Relaxed structures: P21/c La2SiO5(010) on Pnma GeS(100)

1 cell of La2SiO5(010) on 4 of GeS(100), with [001] along [010]; the film is strained by +5.0% and −1.8% in the plane and −0.9% along its normal. The learned potential PET-MAD placed the film on the substrate, for up to three pairs of terminations. DFT then relaxed up to 6 Å on each side of the interface, with the rest of the substrate held and the rest of the film rigid, and the same atoms of each slab alone.

The strained slab of P21/c La2SiO5(010) alone (20 La, 50 O and 10 Si atoms), relaxed in r2SCAN+rVV10:
80
Lattice="-7.2042 0 0 -3.6021 -8.8186 0 0 0 32" pbc="T T F"
O -5.995 -2.76 6.88
O -5.737 -5.438 7.641
O -8.621 -7.47 7.659
La -3.603 -6.683 7.683
Si -6.009 -3.882 8.018
La -4.989 -0.968 7.972
O -7.25 -0.174 8.106
O -2.554 -1.094 8.402
O -7.37 -3.904 9.013
O -4.84 -3.368 9.071
Si -1.294 -0.355 9.139
La -7.445 -6.35 9.312
O -2.679 -5.549 9.405
O -5.199 -7.588 9.509
La -2.528 -3.114 9.784
O -4.563 -1.198 10.443
O -0.919 -1.226 10.455
La -6.191 -3.126 11.214
O -8.66 -7.521 11.314
La -3.941 -6.422 11.324
O -6.236 -5.518 11.347
O -3.904 -3.939 11.744
Si -4.803 -0.261 11.729
O -1.417 -3.305 12.02
O -6.025 -0.932 12.579
O -3.573 -0.257 12.842
Si -2.702 -3.888 12.855
O -4.828 -7.504 13.217
La -7.159 -6.616 13.231
O -2.434 -5.459 13.245
La -1.241 -1.114 13.401
O -2.987 -2.938 14.123
O -6.596 -2.942 14.163
La -4.843 -1.113 14.885
O -6.036 -5.46 15.046
O -8.431 -7.504 15.071
La -3.558 -6.618 15.058
Si -6.306 -3.888 15.433
O -7.175 -0.259 15.448
O -2.428 -0.929 15.706
O -5.06 -3.269 16.294
O -7.513 -3.938 16.56
Si -1.184 -0.31 16.569
La -7.532 -6.401 16.944
O -2.655 -5.514 16.931
O -5.058 -7.557 16.957
La -2.642 -3.087 17.118
O -0.899 -1.255 17.842
O -4.491 -1.257 17.877
La -6.244 -3.086 18.601
O -8.661 -7.559 18.76
La -3.928 -6.401 18.773
O -6.256 -5.515 18.787
Si -4.78 -0.311 19.147
O -3.912 -3.938 19.159
O -1.454 -3.273 19.423
O -6.064 -0.897 19.978
Si -2.681 -3.935 20.27
O -3.581 -0.255 20.254
O -4.848 -7.497 20.66
La -7.145 -6.582 20.679
O -2.44 -5.491 20.686
La -1.292 -1.06 20.781
O -2.922 -2.992 21.547
O -6.581 -2.968 21.572
La -4.955 -1.074 22.23
O -5.901 -5.431 22.507
O -8.386 -7.451 22.596
La -3.643 -6.652 22.7
Si -6.192 -3.842 22.881
O -2.641 -0.825 22.924
O -7.316 -0.285 22.978
O -4.918 -3.115 23.596
O -7.433 -4.028 23.919
La -2.488 -3.241 24.018
Si -1.469 -0.318 23.976
La -7.481 -6.346 24.347
O -5.337 -7.584 24.359
O -2.45 -5.567 24.366
O -1.474 -1.447 25.103
